Relaxed structures: P63/mmc Ho(10-10) on Pa-3 FeS2(100)

3 cells of Ho(10-10) on 2 of FeS2(100), with [0001] along [010]; the film is strained by −0.1% and −2.8% in the plane and +0.9% along its normal. The learned potential PET-MAD placed the film on the substrate, for up to three pairs of terminations. DFT then relaxed up to 6 Å on each side of the interface, with the rest of the substrate held and the rest of the film rigid, and the same atoms of each slab alone.

The interface (Fe36Ho24S72), relaxed in r2SCAN+rVV10:
132
Lattice="5.3892 0 0 0 10.7784 0 0 0 50.4" pbc="T T F"
S 4.743 2.061 7.687
S 3.337 4.755 7.69
S 4.743 7.45 7.687
S 3.337 10.144 7.69
Fe 5.34 0.066 8.407
Fe 2.745 2.758 8.407
Fe 5.34 5.455 8.407
Fe 2.745 8.147 8.407
S 2.064 0.661 8.826
S 0.63 3.357 8.824
S 2.064 6.05 8.826
S 0.63 8.746 8.824
S 4.77 0.629 10.358
S 3.316 3.322 10.359
S 4.77 6.018 10.358
S 3.316 8.712 10.359
Fe 5.384 2.689 10.97
Fe 2.704 5.382 10.971
Fe 5.384 8.078 10.97
Fe 2.704 10.772 10.971
S 2.068 2.064 11.586
S 0.629 4.759 11.586
S 2.068 7.453 11.586
S 0.629 10.148 11.586
S 4.77 2.075 13.03
S 3.314 4.77 13.03
S 4.77 7.465 13.03
S 3.314 10.159 13.03
Fe 0 0 13.649
Fe 2.695 2.695 13.649
Fe 0 5.389 13.649
Fe 2.695 8.084 13.649
S 2.075 0.619 14.268
S 0.619 3.314 14.268
S 2.075 6.008 14.268
S 0.619 8.703 14.268
S 4.77 0.619 15.725
S 3.314 3.314 15.725
S 4.77 6.008 15.725
S 3.314 8.703 15.725
Fe 2.695 0 16.344
Fe 0 2.695 16.344
Fe 2.695 5.389 16.344
Fe 0 8.084 16.344
S 2.075 2.075 16.963
S 0.619 4.77 16.963
S 2.075 7.465 16.963
S 0.619 10.159 16.963
S 4.77 2.075 18.419
S 3.314 4.77 18.419
S 4.77 7.465 18.419
S 3.314 10.159 18.419
Fe 0 0 19.038
Fe 2.695 2.695 19.038
Fe 0 5.389 19.038
Fe 2.695 8.084 19.038
S 2.075 0.619 19.658
S 0.619 3.314 19.658
S 2.075 6.008 19.658
S 0.619 8.703 19.658
S 4.77 0.619 21.114
S 3.314 3.314 21.114
S 4.77 6.008 21.114
S 3.314 8.703 21.114
Fe 2.695 0 21.733
Fe 0 2.695 21.733
Fe 2.695 5.389 21.733
Fe 0 8.084 21.733
S 2.075 2.075 22.352
S 0.619 4.77 22.352
S 2.075 7.465 22.352
S 0.619 10.159 22.352
S 4.77 2.075 23.809
S 3.314 4.77 23.809
S 4.77 7.465 23.809
S 3.314 10.159 23.809
Fe 0 0 24.428
Fe 2.695 2.695 24.428
Fe 0 5.389 24.428
Fe 2.695 8.084 24.428
S 2.075 0.619 25.047
S 0.619 3.314 25.047
S 2.075 6.008 25.047
S 0.619 8.703 25.047
S 3.34 8.729 26.441
S 4.78 0.622 26.529
S 3.285 3.293 26.527
S 4.755 6.001 26.483
Fe 2.674 5.377 27.1
Fe 0.01 8.095 27.103
Fe 2.713 0.009 27.152
Fe 5.364 2.687 27.159
S 2.06 7.412 27.58
S 2.025 2.086 27.82
S 0.58 4.77 27.767
S 0.677 10.137 27.798
S 4.586 7.511 29.148
S 3.311 4.77 29.181
S 3.413 10.162 29.226
S 4.655 2.045 29.25
Fe 2.437 8.193 29.463
Fe 5.28 5.548 29.788
Fe 0.013 10.668 29.904
Fe 2.598 2.835 29.954
S 1.831 6.327 30.298
S 1.715 1.068 31.027
S 0.754 3.896 30.959
S 1.155 8.916 31.095
Ho 4.002 8.49 31.532
Ho 4.265 1.448 31.747
Ho 3.707 4.787 31.841
Ho 1.07 6.58 32.848
Ho 1.464 2.946 33.215
Ho 1.322 10.353 33.218
Ho 3.879 6.692 34.988
Ho 4.067 3.037 35.189
Ho 3.988 10.291 35.164
Ho 1.276 4.884 36.144
Ho 1.258 8.43 36.211
Ho 1.304 1.266 36.287
Ho 3.972 1.274 38.268
Ho 3.972 4.867 38.268
Ho 3.972 8.46 38.268
Ho 1.276 3.074 39.372
Ho 1.276 6.667 39.372
Ho 1.276 10.26 39.372
Ho 3.969 3.066 41.353
Ho 3.969 6.659 41.353
Ho 3.969 10.251 41.353
Ho 1.273 1.273 42.512
Ho 1.273 4.866 42.512
Ho 1.273 8.459 42.512

The strained slab of P63/mmc Ho(10-10) alone (Ho24), relaxed in r2SCAN+rVV10:
24
Lattice="5.3892 0 0 0 10.7784 0 0 0 24" pbc="T T F"
Ho 4.019 1.265 6.868
Ho 4.019 4.858 6.868
Ho 4.019 8.451 6.867
Ho 1.325 3.062 8.016
Ho 1.325 6.654 8.016
Ho 1.325 10.247 8.016
Ho 4.019 3.062 9.854
Ho 4.019 6.655 9.854
Ho 4.019 10.248 9.854
Ho 1.325 1.266 10.982
Ho 1.325 4.859 10.982
Ho 1.325 8.451 10.982
Ho 4.02 1.265 13.084
Ho 4.02 4.858 13.084
Ho 4.02 8.45 13.084
Ho 1.324 3.064 14.187
Ho 1.324 6.657 14.187
Ho 1.324 10.25 14.187
Ho 4.017 3.056 16.168
Ho 4.017 6.649 16.168
Ho 4.017 10.242 16.168
Ho 1.321 1.264 17.327
Ho 1.321 4.856 17.327
Ho 1.321 8.449 17.327
